Relaxed structures: BaLaBi

Films of BaLaBi with (100) faces were cut to different thicknesses. Each has the bulk's composition, and bare surfaces. Indices refer to the conventional cell of the ordered crystal (I4/mmm). The in-plane lattice was held at the bulk's, and all atoms relaxed.

The (100) surface of BaLaBi (I4/mmm), 4.9 Å film, relaxed in r2SCAN:
12
Lattice="18.8306 0 0 0 5.0648 0 0 0 15.4742" pbc="T T F"
La 9.415 0 5.787
Ba 5.751 2.532 6.161
Ba 13.08 2.532 6.161
La 0 0 6.899
Bi 2.288 2.532 7.326
Bi 16.543 2.532 7.326
Bi 7.128 0 8.148
Bi 11.703 0 8.148
La 9.415 2.532 8.576
Ba 3.665 0 9.313
Ba 15.166 0 9.313
La 0 2.532 9.687

The (100) surface of BaLaBi (I4/mmm), 4.9 Å film, relaxed in PBEsol:
12
Lattice="18.6809 0 0 0 4.9485 0 0 0 15.4742" pbc="T T F"
La 9.34 0 5.925
Ba 5.707 2.474 6.207
Ba 12.973 2.474 6.207
La 0 0 6.886
Bi 2.281 2.474 7.275
Bi 16.399 2.474 7.275
Bi 7.059 0 8.199
Bi 11.622 0 8.199
La 9.34 2.474 8.588
Ba 3.633 0 9.268
Ba 15.048 0 9.268
La 0 2.474 9.55

The (100) surface of BaLaBi (I4/mmm), 7.4 Å film, relaxed in r2SCAN:
18
Lattice="18.8306 0 0 0 5.0648 0 0 0 17.9483" pbc="T T F"
La 0 0 5.904
Bi 2.24 2.532 6.455
Ba 5.882 2.532 6.47
Ba 12.949 2.532 6.47
Bi 16.591 2.532 6.455
La 9.415 0 6.907
Ba 3.058 0 8.974
Bi 6.775 0 8.974
Bi 12.056 0 8.974
Ba 15.773 0 8.974
La 0 2.532 8.974
La 9.415 2.532 8.974
La 9.415 0 11.041
Bi 2.24 2.532 11.493
Ba 5.882 2.532 11.478
Ba 12.949 2.532 11.478
Bi 16.591 2.532 11.493
La 0 0 12.044

The (100) surface of BaLaBi (I4/mmm), 7.4 Å film, relaxed in PBEsol:
18
Lattice="18.6809 0 0 0 4.9485 0 0 0 17.9483" pbc="T T F"
La 0 0 5.934
Bi 2.214 2.474 6.492
Ba 5.856 2.474 6.53
Ba 12.825 2.474 6.53
Bi 16.467 2.474 6.492
La 9.34 0 6.881
Ba 3.085 0 8.974
Bi 6.784 0 8.974
Bi 11.897 0 8.974
Ba 15.596 0 8.974
La 0 2.474 8.974
La 9.34 2.474 8.974
La 9.34 0 11.067
Ba 5.856 2.474 11.418
Ba 12.825 2.474 11.418
Bi 2.214 2.474 11.456
Bi 16.467 2.474 11.456
La 0 0 12.014

The (100) surface of BaLaBi (I4/mmm), 9.9 Å film, relaxed in r2SCAN:
24
Lattice="18.8306 0 0 0 5.0648 0 0 0 20.4225" pbc="T T F"
Ba 5.713 2.532 6.267
Ba 13.118 2.532 6.267
La 9.415 0 6.39
La 0 0 6.596
Bi 2.207 2.532 6.983
Bi 16.624 2.532 6.983
La 9.415 2.532 8.377
Bi 6.845 0 8.475
Bi 11.985 0 8.475
Ba 3.239 0 9.247
Ba 15.591 0 9.247
La 0 2.532 9.671
La 9.415 0 10.752
Ba 6.176 2.532 11.175
Ba 12.655 2.532 11.175
Bi 2.57 2.532 11.948
Bi 16.261 2.532 11.948
La 0 0 12.046
Bi 7.208 0 13.439
Bi 11.622 0 13.439
La 9.415 2.532 13.827
La 0 2.532 14.033
Ba 3.702 0 14.155
Ba 15.128 0 14.155

The (100) surface of BaLaBi (I4/mmm), 9.9 Å film, relaxed in PBEsol:
24
Lattice="18.6809 0 0 0 4.9485 0 0 0 20.4225" pbc="T T F"
Ba 5.664 2.474 6.32
Ba 13.017 2.474 6.32
La 9.34 0 6.442
La 0 0 6.651
Bi 2.193 2.474 7.032
Bi 16.488 2.474 7.032
Bi 6.822 0 8.504
Bi 11.859 0 8.504
La 9.34 2.474 8.457
Ba 3.248 0 9.281
Ba 15.433 0 9.281
La 0 2.474 9.658
La 9.34 0 10.764
Ba 6.092 2.474 11.141
Ba 12.589 2.474 11.141
Bi 2.518 2.474 11.918
Bi 16.163 2.474 11.918
La 0 0 11.965
Bi 7.148 0 13.39
Bi 11.533 0 13.39
La 9.34 2.474 13.771
La 0 2.474 13.98
Ba 3.676 0 14.102
Ba 15.005 0 14.102
